Relaxed structures: Immm RbO(011) on I-42d AgAlTe2(101)

7 cells of RbO(011) on 3 of AgAlTe2(101), with [3-11] along [11-1]; the film is strained by +0.8% and −3.8% in the plane and +1.1% along its normal. The learned potential PET-MAD placed the film on the substrate, for up to three pairs of terminations. DFT then relaxed up to 6 Å on each side of the interface, with the rest of the substrate held and the rest of the film rigid, and the same atoms of each slab alone.

The interface (24 Ag, 24 Al, 56 O, 56 Rb and 48 Te atoms), relaxed in r2SCAN+rVV10:
208
Lattice="-3.1689 6.7986 0 -15.8444 -6.7986 0 0 0 53.76" pbc="T T F"
Te -11.729 -2.876 6.811
Te -8.56 3.923 6.811
Te -2.223 3.923 6.811
Ag -16.081 -4.374 7.629
Ag -12.912 2.425 7.629
Ag -6.574 2.424 7.629
Ag -16.224 -1.518 8.282
Ag -9.886 -1.518 8.282
Ag -3.548 -1.518 8.282
Te -14.095 -5.696 8.741
Te -10.927 1.103 8.741
Te -4.589 1.103 8.741
Al -12.585 -3.535 9.159
Al -9.416 3.264 9.159
Al -3.079 3.264 9.159
Te -14.085 -1.505 9.981
Te -7.747 -1.505 9.981
Te -4.579 5.293 9.981
Al -15.829 -6.187 10.66
Al -12.66 0.611 10.66
Al -6.322 0.611 10.66
Te -11.081 -4.192 11.231
Te -7.912 2.606 11.231
Te -1.575 2.606 11.231
Ag -15.844 -2.064 12.063
Ag -9.507 -2.064 12.063
Ag -6.338 4.735 12.063
Te -17.557 0.005 12.764
Te -11.22 0.005 12.764
Te -4.882 0.005 12.764
Ag -12.676 -4.724 13.465
Ag -9.507 2.074 13.465
Ag -3.169 2.074 13.465
Te -14.26 -2.596 14.279
Te -7.922 -2.596 14.279
Te -4.753 4.203 14.279
Al -12.675 -0.587 14.867
Al -6.338 -0.587 14.867
Al -3.169 6.212 14.867
Te -14.131 1.482 15.567
Te -7.794 1.482 15.567
Te -1.456 1.482 15.567
Al -15.844 -3.247 16.268
Al -9.507 -3.247 16.268
Al -6.338 3.551 16.268
Te -17.429 -1.238 16.855
Te -11.091 -1.238 16.855
Te -4.753 -1.238 16.855
Ag -15.844 0.89 17.67
Ag -9.507 0.89 17.67
Ag -3.169 0.89 17.67
Te -14.389 -3.839 18.371
Te -11.22 2.959 18.371
Te -4.882 2.959 18.371
Ag -12.676 -1.77 19.072
Ag -6.338 -1.77 19.072
Ag -3.169 5.028 19.072
Te -14.26 0.358 19.887
Te -7.922 0.358 19.887
Te -1.584 0.358 19.887
Al -15.844 -4.431 20.474
Al -12.675 2.367 20.474
Al -6.338 2.368 20.474
Te -17.3 -2.362 21.175
Te -10.963 -2.362 21.175
Te -7.794 4.436 21.175
Al -15.844 -0.293 21.875
Al -9.507 -0.293 21.875
Al -3.169 -0.293 21.875
Te -14.26 -5.083 22.463
Te -11.091 1.716 22.463
Te -4.753 1.716 22.463
Ag -12.768 -2.896 23.295
Ag -9.514 3.798 23.511
Ag -3.13 3.759 23.505
Te -4.842 5.972 23.943
Te -8.027 -0.775 23.991
Te -14.308 -0.693 23.972
Ag -15.571 -5.794 24.805
Ag -6.072 1.132 24.84
Ag -12.333 1.256 24.898
Te -10.957 -3.474 25.315
Te -17.096 -3.551 25.478
Te -7.709 3.26 25.543
Al -15.722 -1.361 26.075
Al -9.542 -1.341 26.078
Al -6.309 5.439 26.062
Al -10.25 2.872 26.173
Al -3.751 2.884 26.175
Al -13.14 -3.942 26.563
Te -17.258 0.511 27.098
Te -4.555 0.569 27.095
Te -10.967 0.526 27.161
Te -4.504 4.747 27.768
Te -7.968 -2.215 27.899
Te -14.115 -2.081 27.999
Rb -11.181 -1.815 30.594
Rb -15.376 1.11 30.644
Rb -16.358 -2.794 30.738
Rb -6.219 -0.818 30.73
Rb -1.337 0.155 30.716
Rb -10.353 2.074 30.67
Rb -5.426 2.998 30.772
O -9.986 -4.169 31.424
O -14.099 -1.228 31.41
O -14.972 -5.11 31.458
O -9.039 -0.267 31.453
O -4.052 0.708 31.52
O -8.156 3.602 31.485
O -3.21 4.597 31.485
O -15.957 -4.882 32.545
O -10.994 -3.924 32.483
O -15.074 -0.99 32.495
O -10.068 -0.051 32.495
O -9.168 3.833 32.541
O -5.056 0.921 32.591
O -4.199 4.83 32.555
Rb -13.678 -3.343 33.069
Rb -8.706 -2.416 33.081
Rb -3.715 -1.443 33.14
Rb -17.766 -0.431 33.112
Rb -12.778 0.506 33.062
Rb -7.8 1.473 33.125
Rb -2.812 2.476 33.147
Rb -16.017 -4.83 35.407
Rb -11.043 -3.865 35.392
Rb -15.115 -0.948 35.397
Rb -10.141 0.02 35.398
Rb -5.161 0.995 35.416
Rb -9.238 3.91 35.407
Rb -4.253 4.883 35.416
O -13.796 -3.307 35.974
O -8.817 -2.336 35.974
O -3.837 -1.365 35.974
O -17.871 -0.394 35.974
O -12.891 0.578 35.974
O -7.911 1.549 35.974
O -2.932 2.52 35.974
O -14.726 -3.065 37.143
O -9.747 -2.094 37.143
O -4.767 -1.123 37.143
O -18.801 -0.152 37.143
O -13.821 0.82 37.143
O -8.841 1.791 37.143
O -3.862 2.762 37.143
Rb -13.406 -5.433 37.706
Rb -17.48 -2.519 37.706
Rb -12.5 -1.548 37.706
Rb -7.521 -0.577 37.706
Rb -2.541 0.395 37.706
Rb -11.595 2.337 37.706
Rb -6.615 3.308 37.706
Rb -14.819 -3.032 40.007
Rb -9.839 -2.061 40.007
Rb -4.859 -1.089 40.007
Rb -18.893 -0.118 40.007
Rb -13.913 0.853 40.007
Rb -8.934 1.824 40.007
Rb -3.954 2.796 40.007
O -13.505 -5.409 40.566
O -17.579 -2.496 40.566
O -12.6 -1.524 40.566
O -7.62 -0.553 40.566
O -2.64 0.418 40.566
O -11.694 2.36 40.566
O -6.714 3.332 40.566
O -14.435 -5.167 41.736
O -13.53 -1.283 41.736
O -8.55 -0.311 41.736
O -3.57 0.66 41.736
O -12.624 2.602 41.736
O -7.645 3.574 41.736
O -2.665 4.545 41.736
Rb -12.209 -3.65 42.298
Rb -7.229 -2.679 42.298
Rb -16.283 -0.736 42.298
Rb -11.304 0.235 42.298
Rb -6.324 1.206 42.298
Rb -1.344 2.178 42.298
Rb -5.418 5.091 42.298
Rb -14.519 -5.115 44.601
Rb -13.614 -1.23 44.601
Rb -8.634 -0.259 44.601
Rb -3.655 0.712 44.601
Rb -12.709 2.655 44.601
Rb -7.729 3.626 44.601
Rb -2.749 4.597 44.601
O -12.276 -3.581 45.174
O -7.296 -2.609 45.174
O -16.35 -0.667 45.174
O -11.37 0.304 45.174
O -6.391 1.276 45.174
O -1.411 2.247 45.174
O -5.485 5.161 45.174
O -13.25 -3.364 46.313
O -8.271 -2.393 46.313
O -17.325 -0.451 46.313
O -12.345 0.521 46.313
O -7.365 1.492 46.313
O -2.385 2.463 46.313
O -6.46 5.377 46.313
Rb -16.023 -2.791 46.911
Rb -11.043 -1.82 46.911
Rb -6.064 -0.849 46.911
Rb -1.084 0.123 46.911
Rb -15.118 1.094 46.911
Rb -10.138 2.065 46.911
Rb -5.158 3.036 46.911

The strained slab of Immm RbO(011) alone (56 O and 56 Rb atoms), relaxed in r2SCAN+rVV10:
112
Lattice="-3.1689 6.7986 0 -15.8444 -6.7986 0 0 0 30.24" pbc="T T F"
Rb -16.265 -2.802 7.073
Rb -11.285 -1.83 7.074
Rb -6.305 -0.859 7.074
Rb -1.326 0.112 7.073
Rb -15.359 1.083 7.074
Rb -10.378 2.055 7.074
Rb -5.399 3.025 7.073
O -14.949 -5.146 7.682
O -9.969 -4.175 7.683
O -14.044 -1.261 7.682
O -9.064 -0.29 7.683
O -4.084 0.681 7.683
O -8.158 3.596 7.683
O -3.178 4.566 7.682
O -15.956 -4.916 8.783
O -10.976 -3.944 8.783
O -15.051 -1.031 8.783
O -10.07 -0.059 8.783
O -5.091 0.912 8.783
O -9.164 3.826 8.783
O -4.186 4.796 8.782
Rb -13.697 -3.384 9.389
Rb -8.716 -2.413 9.389
Rb -3.736 -1.441 9.39
Rb -17.771 -0.47 9.389
Rb -12.791 0.501 9.389
Rb -7.811 1.473 9.389
Rb -2.832 2.444 9.389
Rb -16.017 -4.831 11.682
Rb -11.038 -3.86 11.682
Rb -15.112 -0.946 11.682
Rb -10.132 0.025 11.682
Rb -5.152 0.997 11.682
Rb -9.227 3.91 11.682
Rb -4.247 4.882 11.682
O -13.789 -3.304 12.24
O -8.809 -2.333 12.24
O -3.83 -1.362 12.24
O -17.863 -0.391 12.24
O -12.883 0.581 12.24
O -7.904 1.552 12.24
O -2.924 2.523 12.24
O -14.719 -3.062 13.41
O -9.739 -2.091 13.41
O -4.76 -1.12 13.41
O -18.793 -0.149 13.41
O -13.814 0.822 13.41
O -8.834 1.794 13.41
O -3.854 2.765 13.41
Rb -13.398 -5.43 13.972
Rb -17.473 -2.516 13.972
Rb -12.493 -1.545 13.972
Rb -7.513 -0.574 13.972
Rb -2.534 0.398 13.972
Rb -11.588 2.34 13.972
Rb -6.608 3.311 13.972
Rb -14.811 -3.029 16.273
Rb -9.832 -2.058 16.273
Rb -4.852 -1.086 16.273
Rb -18.886 -0.115 16.273
Rb -13.906 0.856 16.273
Rb -8.926 1.827 16.273
Rb -3.947 2.798 16.273
O -13.497 -5.407 16.833
O -17.572 -2.493 16.833
O -12.592 -1.522 16.833
O -7.612 -0.55 16.833
O -2.633 0.421 16.833
O -11.687 2.363 16.833
O -6.707 3.335 16.833
O -14.428 -5.165 18.002
O -13.522 -1.28 18.002
O -8.543 -0.308 18.002
O -3.563 0.663 18.002
O -12.617 2.605 18.002
O -7.637 3.576 18.002
O -2.657 4.548 18.002
Rb -12.201 -3.647 18.565
Rb -7.222 -2.676 18.565
Rb -16.276 -0.733 18.565
Rb -11.296 0.238 18.565
Rb -6.316 1.209 18.565
Rb -1.337 2.18 18.565
Rb -5.411 5.094 18.565
Rb -14.512 -5.112 20.868
Rb -13.607 -1.227 20.868
Rb -8.627 -0.256 20.868
Rb -3.647 0.715 20.868
Rb -12.701 2.657 20.868
Rb -7.721 3.629 20.868
Rb -2.742 4.6 20.868
O -12.268 -3.578 21.441
O -7.289 -2.606 21.441
O -16.343 -0.664 21.441
O -11.363 0.307 21.441
O -6.383 1.279 21.441
O -1.404 2.25 21.441
O -5.478 5.163 21.441
O -13.243 -3.361 22.58
O -8.263 -2.39 22.58
O -17.317 -0.448 22.58
O -12.337 0.524 22.58
O -7.358 1.495 22.58
O -2.378 2.466 22.58
O -6.452 5.38 22.58
Rb -16.015 -2.788 23.178
Rb -11.036 -1.817 23.178
Rb -6.056 -0.846 23.178
Rb -1.077 0.125 23.178
Rb -15.11 1.097 23.178
Rb -10.13 2.068 23.178
Rb -5.151 3.039 23.178

The interface (24 Ag, 24 Al, 56 O, 56 Rb and 48 Te atoms), relaxed in r2SCAN+rVV10:
208
Lattice="-3.1689 6.7986 0 -15.8444 -6.7986 0 0 0 53.76" pbc="T T F"
Te -14.189 -5.62 6.789
Te -11.02 1.178 6.789
Te -4.682 1.178 6.789
Te -14.21 -1.415 7.747
Te -7.873 -1.415 7.747
Te -4.704 5.383 7.747
Al -13.091 -3.708 8.04
Al -9.923 3.091 8.04
Al -3.585 3.091 8.04
Al -15.841 -6.289 8.665
Al -12.672 0.51 8.665
Al -6.334 0.51 8.665
Te -10.961 -4.158 9.395
Te -7.792 2.64 9.395
Te -1.454 2.64 9.395
Ag -15.698 -1.937 10.043
Ag -9.36 -1.937 10.043
Ag -6.191 4.862 10.043
Te -17.58 -0.021 10.815
Te -11.242 -0.021 10.815
Te -4.904 -0.021 10.815
Ag -12.696 -4.738 11.494
Ag -9.527 2.061 11.494
Ag -3.189 2.061 11.494
Te -14.26 -2.596 12.336
Te -7.922 -2.596 12.336
Te -4.753 4.203 12.336
Al -12.675 -0.587 12.924
Al -6.338 -0.587 12.924
Al -3.169 6.212 12.924
Te -14.131 1.482 13.624
Te -7.794 1.482 13.624
Te -1.456 1.482 13.624
Al -15.844 -3.247 14.325
Al -9.507 -3.247 14.325
Al -6.338 3.551 14.325
Te -17.429 -1.238 14.913
Te -11.091 -1.238 14.913
Te -4.753 -1.238 14.913
Ag -15.844 0.89 15.727
Ag -9.507 0.89 15.727
Ag -3.169 0.89 15.727
Te -14.389 -3.839 16.428
Te -11.22 2.959 16.428
Te -4.882 2.959 16.428
Ag -12.676 -1.77 17.129
Ag -6.338 -1.77 17.129
Ag -3.169 5.028 17.129
Te -14.26 0.358 17.944
Te -7.922 0.358 17.944
Te -1.584 0.358 17.944
Al -15.844 -4.431 18.531
Al -12.675 2.367 18.531
Al -6.338 2.368 18.531
Te -17.3 -2.362 19.232
Te -10.963 -2.362 19.232
Te -7.794 4.436 19.232
Al -15.844 -0.293 19.933
Al -9.507 -0.293 19.933
Al -3.169 -0.293 19.933
Te -14.26 -5.083 20.52
Te -11.091 1.716 20.52
Te -4.753 1.716 20.52
Ag -12.676 -2.954 21.334
Ag -9.507 3.844 21.334
Ag -3.169 3.844 21.334
Te -14.389 -0.885 22.035
Te -8.051 -0.885 22.035
Te -4.882 5.913 22.035
Ag -15.844 -5.615 22.736
Ag -12.675 1.184 22.736
Ag -6.338 1.184 22.736
Te -11.082 -3.48 23.568
Te -7.913 3.322 23.564
Te -1.561 3.329 23.562
Al -9.519 -1.457 24.126
Al -6.33 5.334 24.147
Al -15.816 -1.474 24.155
Te -10.978 0.629 24.842
Te -4.599 0.643 24.838
Te -17.233 0.652 24.825
Al -9.478 2.668 25.576
Al -3.084 2.677 25.609
Al -12.543 -4.144 25.674
Te -14.073 -1.975 26.084
Te -7.804 -1.98 26.067
Te -4.625 4.807 26.097
Ag -0.326 0.614 26.529
Ag -6.716 0.601 26.557
Ag -13.101 0.665 26.593
Ag -9.748 -3.295 27.241
Ag -6.528 3.395 27.247
Ag -15.921 -3.338 27.347
Te -8.645 1.984 27.919
Te -2.166 2.022 27.942
Te -11.761 -4.733 28.088
Rb -13.202 -1.497 30.634
Rb -12.187 2.365 30.736
Rb -14.205 -5.393 30.751
Rb -8.191 -0.562 30.751
Rb -2.393 4.361 30.803
Rb -3.308 0.403 30.896
Rb -7.297 3.389 30.939
O -11.925 -3.848 31.362
O -15.972 -0.907 31.41
O -10.96 0.005 31.41
O -6.873 -2.887 31.496
O -6.002 0.997 31.509
O -1.062 2 31.453
O -5.078 4.914 31.541
O -12.919 -3.612 32.447
O -7.918 -2.662 32.544
O -16.96 -0.671 32.509
O -12 0.238 32.465
O -7.024 1.212 32.577
O -2.034 2.239 32.558
O -6.061 5.14 32.646
Rb -15.604 -3.017 33.098
Rb -10.646 -2.111 33.077
Rb -14.692 0.845 33.06
Rb -9.735 1.753 33.134
Rb -5.669 -1.124 33.183
Rb -0.646 -0.102 33.162
Rb -4.734 2.763 33.178
Rb -12.956 -3.532 35.407
Rb -7.99 -2.557 35.424
Rb -17.022 -0.613 35.416
Rb -12.057 0.352 35.41
Rb -7.082 1.334 35.437
Rb -2.09 2.304 35.43
Rb -6.171 5.22 35.444
O -15.713 -2.973 35.989
O -10.734 -2.001 35.989
O -5.754 -1.03 35.989
O -0.774 -0.059 35.989
O -14.808 0.912 35.989
O -9.828 1.884 35.989
O -4.849 2.855 35.989
O -16.644 -2.731 37.158
O -11.664 -1.759 37.158
O -6.684 -0.788 37.158
O -1.705 0.183 37.158
O -15.738 1.154 37.158
O -10.758 2.125 37.158
O -5.779 3.097 37.158
Rb -15.323 -5.098 37.721
Rb -10.343 -4.127 37.721
Rb -14.418 -1.213 37.721
Rb -9.438 -0.242 37.721
Rb -4.458 0.729 37.721
Rb -8.532 3.643 37.721
Rb -3.553 4.614 37.721
Rb -16.736 -2.697 40.022
Rb -11.756 -1.726 40.022
Rb -6.777 -0.755 40.022
Rb -1.797 0.217 40.022
Rb -15.831 1.188 40.022
Rb -10.851 2.159 40.022
Rb -5.871 3.13 40.022
O -15.422 -5.075 40.581
O -10.442 -4.103 40.581
O -14.517 -1.19 40.581
O -9.537 -0.219 40.581
O -4.557 0.753 40.581
O -8.632 3.666 40.581
O -3.652 4.638 40.581
O -16.352 -4.833 41.751
O -11.372 -3.862 41.751
O -15.447 -0.948 41.751
O -10.467 0.023 41.751
O -5.487 0.995 41.751
O -9.562 3.908 41.751
O -4.582 4.88 41.751
Rb -14.126 -3.315 42.313
Rb -9.146 -2.344 42.313
Rb -4.167 -1.373 42.313
Rb -18.2 -0.402 42.313
Rb -13.221 0.57 42.313
Rb -8.241 1.541 42.313
Rb -3.261 2.512 42.313
Rb -16.436 -4.78 44.616
Rb -11.457 -3.809 44.616
Rb -15.531 -0.896 44.616
Rb -10.551 0.076 44.616
Rb -5.572 1.047 44.616
Rb -9.646 3.96 44.616
Rb -4.666 4.932 44.616
O -14.193 -3.246 45.189
O -9.213 -2.275 45.189
O -4.234 -1.303 45.189
O -18.267 -0.332 45.189
O -13.288 0.639 45.189
O -8.308 1.61 45.189
O -3.328 2.582 45.189
O -15.167 -3.029 46.329
O -10.188 -2.058 46.329
O -5.208 -1.087 46.329
O -14.262 0.855 46.329
O -9.282 1.827 46.329
O -4.303 2.798 46.329
O -3.397 6.683 46.329
Rb -13.866 -5.37 46.926
Rb -12.96 -1.485 46.926
Rb -7.981 -0.514 46.926
Rb -3.001 0.457 46.926
Rb -12.055 2.4 46.926
Rb -7.075 3.371 46.926
Rb -2.096 4.342 46.926
